Relaxed structures from a DFT study of these cases:
- Br in place of one Ir atom in the top plane of the stepped Ir(211) surface
- Br in place of one Ir atom 2.2 Å below the stepped Ir(211) surface
- Br in place of one Ir atom 4.6 Å below the stepped Ir(211) surface

They can include metastable forms, forms that only their symmetry keeps from distorting, and reference structures, such as a clean host or a free molecule. Many lattices were held, and may come from another functional. Learned potentials proposed many of the starting structures, and made any amorphous part.

A slab (1 Br and 55 Ir atoms), relaxed in rev-vdW-DF2 with the first 16 atoms held:
56
Lattice="8.6346 0 0 -1.7269 8.4602 0 0 0 23.7" pbc="T T F"
Ir 4.317 1.762 5.5
Ir 6.044 3.878 5.5
Ir -0.864 5.993 5.5
Ir 0.864 8.108 5.5
Ir 6.908 1.41 6.288
Ir 0 3.525 6.288
Ir 1.727 5.64 6.288
Ir 3.454 7.755 6.288
Ir 0.864 1.058 7.076
Ir 2.59 3.173 7.076
Ir 4.317 5.288 7.076
Ir 6.044 7.403 7.076
Ir 3.454 0.705 7.865
Ir 5.181 2.82 7.865
Ir 6.908 4.935 7.865
Ir 0 7.05 7.865
Ir 6.06 0.328 8.627
Ir 7.786 2.447 8.627
Ir 0.887 4.571 8.63
Ir 2.612 6.684 8.629
Ir 1.743 2.102 9.427
Ir 3.467 4.219 9.431
Ir 5.19 6.336 9.435
Ir -1.712 8.445 9.43
Ir 4.329 1.754 10.205
Ir 6.046 3.868 10.208
Ir -0.855 5.986 10.194
Ir 0.876 8.098 10.208
Ir 6.917 1.398 10.972
Ir -0.013 3.515 10.973
Ir 1.729 5.628 10.977
Ir 3.46 7.75 10.999
Ir 0.872 1.059 11.781
Ir 2.589 3.166 11.781
Ir 4.316 5.285 11.782
Ir 6.051 7.407 11.781
Ir 5.174 2.815 12.542
Ir 6.918 4.941 12.523
Ir 3.469 0.693 12.58
Ir 0.016 7.073 12.561
Ir 7.79 2.446 13.302
Ir 0.9 4.581 13.319
Ir 6.064 0.302 13.396
Ir 2.634 6.686 13.369
Ir 5.217 6.318 14.111
Ir 1.758 2.1 14.192
Ir 3.46 4.242 14.18
Ir 6.905 8.45 14.183
Ir 4.345 1.802 14.83
Ir 6.033 3.889 14.849
Ir -0.882 5.986 14.833
Ir 0.869 8.12 14.884
Ir 6.924 1.532 15.562
Ir -0.062 3.574 15.557
Ir 1.633 5.572 15.609
Br 1.811 7.497 17.175

A slab (1 Br and 55 Ir atoms), relaxed in rev-vdW-DF2 with the first 16 atoms held:
56
Lattice="8.6346 0 0 -1.7269 8.4602 0 0 0 23.7" pbc="T T F"
Ir 4.317 1.762 5.5
Ir 6.044 3.878 5.5
Ir -0.864 5.993 5.5
Ir 0.864 8.108 5.5
Ir 6.908 1.41 6.288
Ir 0 3.525 6.288
Ir 1.727 5.64 6.288
Ir 3.454 7.755 6.288
Ir 0.864 1.058 7.076
Ir 2.59 3.173 7.076
Ir 4.317 5.288 7.076
Ir 6.044 7.403 7.076
Ir 3.454 0.705 7.865
Ir 5.181 2.82 7.865
Ir 6.908 4.935 7.865
Ir 0 7.05 7.865
Ir 6.06 0.329 8.626
Ir 7.786 2.448 8.633
Ir 0.886 4.571 8.63
Ir 2.613 6.683 8.628
Ir 1.744 2.104 9.428
Ir 3.465 4.219 9.431
Ir 5.192 6.338 9.433
Ir -1.713 8.447 9.429
Ir 4.329 1.753 10.207
Ir 6.046 3.868 10.203
Ir -0.851 5.989 10.2
Ir 0.876 8.099 10.205
Ir 6.913 1.401 10.98
Ir -0.014 3.518 10.971
Ir 1.734 5.629 10.979
Ir 3.458 7.746 11.001
Ir 0.87 1.059 11.782
Ir 2.583 3.169 11.786
Ir 4.314 5.289 11.775
Ir 6.048 7.41 11.78
Ir 5.175 2.821 12.542
Ir 6.911 4.941 12.53
Ir 0.007 7.056 12.532
Ir 3.469 0.695 12.566
Ir 7.797 2.453 13.305
Ir 0.899 4.581 13.328
Ir 6.054 0.304 13.395
Ir 2.628 6.682 13.408
Ir 5.216 6.322 14.105
Ir 1.756 2.091 14.21
Ir 3.469 4.233 14.161
Ir 6.903 8.453 14.187
Ir 4.333 1.769 14.836
Ir 6.028 3.893 14.847
Ir -0.854 6.005 14.848
Ir 0.845 8.114 14.827
Ir 6.911 1.532 15.555
Ir -0.081 3.575 15.562
Ir 1.632 5.636 15.626
Br 2.64 5.818 17.756

A slab (1 Br and 55 Ir atoms), relaxed in rev-vdW-DF2 with the first 16 atoms held:
56
Lattice="8.6346 0 0 -1.7269 8.4602 0 0 0 23.7" pbc="T T F"
Ir 4.317 1.762 5.5
Ir 6.044 3.878 5.5
Ir -0.864 5.993 5.5
Ir 0.864 8.108 5.5
Ir 6.908 1.41 6.288
Ir 0 3.525 6.288
Ir 1.727 5.64 6.288
Ir 3.454 7.755 6.288
Ir 0.864 1.058 7.076
Ir 2.59 3.173 7.076
Ir 4.317 5.288 7.076
Ir 6.044 7.403 7.076
Ir 3.454 0.705 7.865
Ir 5.181 2.82 7.865
Ir 6.908 4.935 7.865
Ir 0 7.05 7.865
Ir 6.062 0.339 8.626
Ir 7.793 2.452 8.617
Ir 0.885 4.564 8.628
Ir 2.611 6.681 8.616
Ir 1.74 2.101 9.426
Ir 3.468 4.22 9.435
Ir 5.191 6.336 9.423
Ir -1.717 8.451 9.431
Ir 4.325 1.758 10.213
Ir 6.055 3.876 10.201
Ir -0.861 5.996 10.208
Ir 0.868 8.096 10.199
Ir 6.913 1.406 10.97
Ir 0.006 3.526 10.98
Ir 1.731 5.634 10.973
Ir 3.46 7.75 10.966
Ir 0.872 1.045 11.778
Ir 2.599 3.164 11.804
Ir 4.316 5.278 11.801
Ir 6.048 7.393 11.779
Ir -0.014 7.058 12.535
Ir 3.469 0.717 12.58
Ir 5.18 2.791 12.567
Ir 6.883 4.926 12.564
Ir 6.03 0.357 13.304
Ir 7.79 2.445 13.329
Ir 0.885 4.571 13.325
Ir 2.613 6.692 13.321
Ir 1.716 2.081 14.128
Ir 3.46 4.201 14.15
Ir 5.199 6.358 14.165
Ir -1.714 8.452 14.204
Ir 0.853 8.082 14.828
Ir 6.09 3.85 14.888
Ir -0.848 5.991 14.87
Ir 6.812 1.356 15.538
Ir 3.414 7.896 15.527
Ir -0.006 3.571 15.572
Ir 1.664 5.71 15.589
Br 4.167 3.695 16.538

A slab (1 Br and 55 Ir atoms), relaxed in rev-vdW-DF2 with the first 16 atoms held:
56
Lattice="8.6346 0 0 -1.7269 8.4602 0 0 0 23.7" pbc="T T F"
Ir 4.317 1.762 5.5
Ir 6.044 3.878 5.5
Ir -0.864 5.993 5.5
Ir 0.864 8.108 5.5
Ir 6.908 1.41 6.288
Ir 0 3.525 6.288
Ir 1.727 5.64 6.288
Ir 3.454 7.755 6.288
Ir 0.864 1.058 7.076
Ir 2.59 3.173 7.076
Ir 4.317 5.288 7.076
Ir 6.044 7.403 7.076
Ir 3.454 0.705 7.865
Ir 5.181 2.82 7.865
Ir 6.908 4.935 7.865
Ir 0 7.05 7.865
Ir 6.062 0.338 8.63
Ir 7.789 2.447 8.62
Ir 0.885 4.565 8.621
Ir 2.615 6.684 8.62
Ir 1.743 2.1 9.431
Ir 3.472 4.218 9.431
Ir 5.19 6.338 9.429
Ir -1.718 8.453 9.429
Ir 4.328 1.754 10.213
Ir 6.055 3.873 10.199
Ir -0.868 5.997 10.216
Ir 0.87 8.098 10.199
Ir 6.911 1.407 10.976
Ir 0.008 3.533 10.963
Ir 1.721 5.631 10.963
Ir 3.458 7.753 10.976
Ir 0.87 1.058 11.781
Ir 2.601 3.165 11.796
Ir 4.319 5.281 11.781
Ir 6.04 7.406 11.787
Ir 6.897 4.937 12.534
Ir -0.004 7.061 12.534
Ir 3.475 0.722 12.588
Ir 5.169 2.796 12.588
Ir 6.031 0.364 13.345
Ir 7.79 2.416 13.343
Ir 0.887 4.564 13.323
Ir 2.645 6.69 13.343
Ir 1.741 2.096 14.133
Ir 3.477 4.22 14.133
Ir 5.199 6.316 14.185
Ir -1.695 8.448 14.184
Ir 6.086 3.893 14.825
Ir 0.857 8.065 14.825
Ir -0.866 5.995 14.862
Ir 6.806 1.472 15.566
Ir -0.021 3.586 15.569
Ir 1.663 5.65 15.569
Ir 3.374 7.843 15.565
Br 5.823 0.533 17.646

A slab (1 Br and 55 Ir atoms), relaxed in rev-vdW-DF2 with the first 16 atoms held:
56
Lattice="8.6346 0 0 -1.7269 8.4602 0 0 0 23.7" pbc="T T F"
Ir 4.317 1.762 5.5
Ir 6.044 3.878 5.5
Ir -0.864 5.993 5.5
Ir 0.864 8.108 5.5
Ir 6.908 1.41 6.288
Ir 0 3.525 6.288
Ir 1.727 5.64 6.288
Ir 3.454 7.755 6.288
Ir 0.864 1.058 7.076
Ir 2.59 3.173 7.076
Ir 4.317 5.288 7.076
Ir 6.044 7.403 7.076
Ir 3.454 0.705 7.865
Ir 5.181 2.82 7.865
Ir 6.908 4.935 7.865
Ir 0 7.05 7.865
Ir 6.063 0.337 8.633
Ir 7.791 2.452 8.618
Ir 0.882 4.568 8.626
Ir 2.609 6.681 8.618
Ir 1.741 2.104 9.431
Ir 3.467 4.218 9.431
Ir 5.191 6.336 9.428
Ir -1.716 8.451 9.428
Ir 4.338 1.746 10.22
Ir 6.046 3.867 10.207
Ir -0.846 5.978 10.197
Ir 0.875 8.108 10.207
Ir 6.922 1.417 10.978
Ir 0.007 3.52 10.979
Ir 1.733 5.634 10.979
Ir 3.45 7.74 10.978
Ir 6.069 7.382 11.741
Ir 0.838 1.061 11.782
Ir 2.597 3.167 11.791
Ir 4.309 5.311 11.782
Ir 3.442 0.72 12.55
Ir 5.164 2.828 12.549
Ir 6.904 4.935 12.535
Ir -0.001 7.053 12.535
Ir 7.808 2.487 13.322
Ir 0.895 4.557 13.33
Ir 2.579 6.658 13.323
Br 6.275 0.164 13.839
Ir 1.732 2.107 14.21
Ir 3.463 4.227 14.21
Ir 5.226 6.243 14.205
Ir -1.618 8.436 14.205
Ir 4.259 1.81 14.899
Ir 6.032 3.85 14.858
Ir -0.846 5.978 14.851
Ir 0.888 8.125 14.858
Ir -0.051 3.586 15.594
Ir 1.657 5.678 15.594
Ir 6.888 1.593 15.709
Ir 3.271 7.737 15.709

A slab (1 Br and 55 Ir atoms), relaxed in rev-vdW-DF2 with the first 16 atoms held:
56
Lattice="8.6346 0 0 -1.7269 8.4602 0 0 0 23.7" pbc="T T F"
Ir 4.317 1.762 5.5
Ir 6.044 3.878 5.5
Ir -0.864 5.993 5.5
Ir 0.864 8.108 5.5
Ir 6.908 1.41 6.288
Ir 0 3.525 6.288
Ir 1.727 5.64 6.288
Ir 3.454 7.755 6.288
Ir 0.864 1.058 7.076
Ir 2.59 3.173 7.076
Ir 4.317 5.288 7.076
Ir 6.044 7.403 7.076
Ir 3.454 0.705 7.865
Ir 5.181 2.82 7.865
Ir 6.908 4.935 7.865
Ir 0 7.05 7.865
Ir 6.068 0.34 8.627
Ir 7.788 2.446 8.627
Ir 0.862 4.538 8.597
Ir 2.634 6.709 8.598
Ir 3.503 4.19 9.418
Ir -1.721 8.456 9.439
Ir 1.735 2.126 9.453
Ir 5.172 6.335 9.453
Ir 4.324 1.754 10.216
Ir 6.054 3.873 10.215
Ir -0.908 5.999 10.206
Ir 0.848 8.15 10.206
Br 1.726 5.638 10.853
Ir 6.917 1.403 11.007
Ir -0.038 3.459 11.005
Ir 3.511 7.806 11.005
Ir 0.869 1.054 11.823
Ir 2.613 3.129 11.842
Ir 4.365 5.275 11.842
Ir 6.049 7.399 11.823
Ir 3.455 0.675 12.561
Ir 5.179 2.822 12.564
Ir 6.937 4.94 12.561
Ir -0.04 7.083 12.611
Ir 6.075 0.338 13.356
Ir 7.792 2.44 13.357
Ir 0.879 4.555 13.388
Ir 2.621 6.688 13.387
Ir 1.75 2.095 14.238
Ir 3.461 4.225 14.208
Ir 5.204 6.327 14.238
Ir -1.722 8.456 14.244
Ir 4.323 1.764 14.887
Ir 6.044 3.872 14.887
Ir -0.861 5.987 14.91
Ir 0.87 8.106 14.91
Ir 6.85 1.457 15.623
Ir -0.076 3.553 15.603
Ir 1.669 5.687 15.614
Ir 3.41 7.823 15.603

A slab (1 Br and 55 Ir atoms), relaxed in rev-vdW-DF2 with the first 16 atoms held:
56
Lattice="8.6346 0 0 -1.7269 8.4602 0 0 0 23.7" pbc="T T F"
Ir 4.317 1.762 5.5
Ir 6.044 3.878 5.5
Ir -0.864 5.993 5.5
Ir 0.864 8.108 5.5
Ir 6.908 1.41 6.288
Ir 0 3.525 6.288
Ir 1.727 5.64 6.288
Ir 3.454 7.755 6.288
Ir 0.864 1.058 7.076
Ir 2.59 3.173 7.076
Ir 4.317 5.288 7.076
Ir 6.044 7.403 7.076
Ir 3.454 0.705 7.865
Ir 5.181 2.82 7.865
Ir 6.908 4.935 7.865
Ir 0 7.05 7.865
Ir 6.065 0.336 8.622
Ir 7.791 2.45 8.622
Ir 0.88 4.562 8.613
Ir 2.614 6.685 8.613
Ir 1.734 2.134 9.442
Ir 3.479 4.209 9.404
Ir 5.163 6.334 9.442
Ir -1.718 8.453 9.437
Ir 4.321 1.759 10.207
Ir 6.048 3.874 10.207
Ir -0.891 5.995 10.191
Ir 0.855 8.134 10.191
Ir 6.916 1.403 10.994
Ir -0.047 3.464 10.98
Ir 3.505 7.814 10.98
Br 1.736 5.633 11.284
Ir 0.867 1.06 11.813
Ir 2.622 3.117 11.822
Ir 4.378 5.268 11.822
Ir 6.043 7.399 11.813
Ir 3.453 0.686 12.552
Ir 5.183 2.818 12.562
Ir 6.926 4.94 12.552
Ir -0.064 7.102 12.6
Ir 6.079 0.341 13.355
Ir 7.789 2.437 13.355
Ir 0.862 4.518 13.399
Ir 2.654 6.712 13.4
Ir 1.75 2.091 14.247
Ir 3.468 4.219 14.22
Ir 5.21 6.328 14.247
Ir -1.72 8.456 14.249
Ir 4.323 1.761 14.884
Ir 6.047 3.872 14.885
Ir -0.859 5.987 14.905
Ir 0.869 8.105 14.905
Ir 6.85 1.458 15.615
Ir -0.07 3.563 15.618
Ir 1.674 5.684 15.622
Ir 3.402 7.817 15.618
